Relaxed structures: Cd3F2Br2Cl2

A uniaxial stress strained Cd3F2Br2Cl2 along [010]. Positive strain is tensile. Indices refer to the conventional cell of the ordered crystal (Fmmm). On the tetragonal axes of the simpler crystal in which Br and Cl aren't told apart, [010] is of the type <110>. The atoms and the rest of the lattice relaxed, so that the only stress is the imposed one.

Cd3F2Br2Cl2 (Fmmm), -1% uniaxial strain along [010], relaxed in PBEsol:
{"group": "Fmmm", "cell": {"a": 8.471, "b": 10.465, "c": 11.337}, "sites": [["Br", "8h", 0, 0.2497, 0.5], ["Cd", "4b", 0, 0, 0.5], ["Cd", "8c", 0, 0.25, 0.25], ["Cl", "8i", 0, 0, 0.2764], ["F", "8f", 0.25, 0.25, 0.25]]}

Cd3F2Br2Cl2 (Fmmm), +1% uniaxial strain along [010], relaxed in PBEsol:
{"group": "Fmmm", "cell": {"a": 8.459, "b": 10.677, "c": 11.241}, "sites": [["Br", "8h", 0, 0.246, 0.5], ["Cd", "4b", 0, 0, 0.5], ["Cd", "8c", 0, 0.25, 0.25], ["Cl", "8i", 0, 0, 0.2754], ["F", "8f", 0.25, 0.25, 0.25]]}

Cd3F2Br2Cl2 (Fmmm), +2% uniaxial strain along [010], relaxed in PBEsol:
{"group": "Fmmm", "cell": {"a": 8.454, "b": 10.782, "c": 11.198}, "sites": [["Br", "8h", 0, 0.2443, 0.5], ["Cd", "4b", 0, 0, 0.5], ["Cd", "8c", 0, 0.25, 0.25], ["Cl", "8i", 0, 0, 0.275], ["F", "8f", 0.25, 0.25, 0.25]]}

Cd3F2Br2Cl2 (Fmmm), +2% uniaxial strain along [010], other dimensions held, relaxed in PBEsol:
{"group": "Fmmm", "cell": {"a": 8.465, "b": 10.782, "c": 11.287}, "sites": [["Br", "8h", 0, 0.2439, 0.5], ["Cd", "4b", 0, 0, 0.5], ["Cd", "8c", 0, 0.25, 0.25], ["Cl", "8i", 0, 0, 0.2762], ["F", "8f", 0.25, 0.25, 0.25]]}
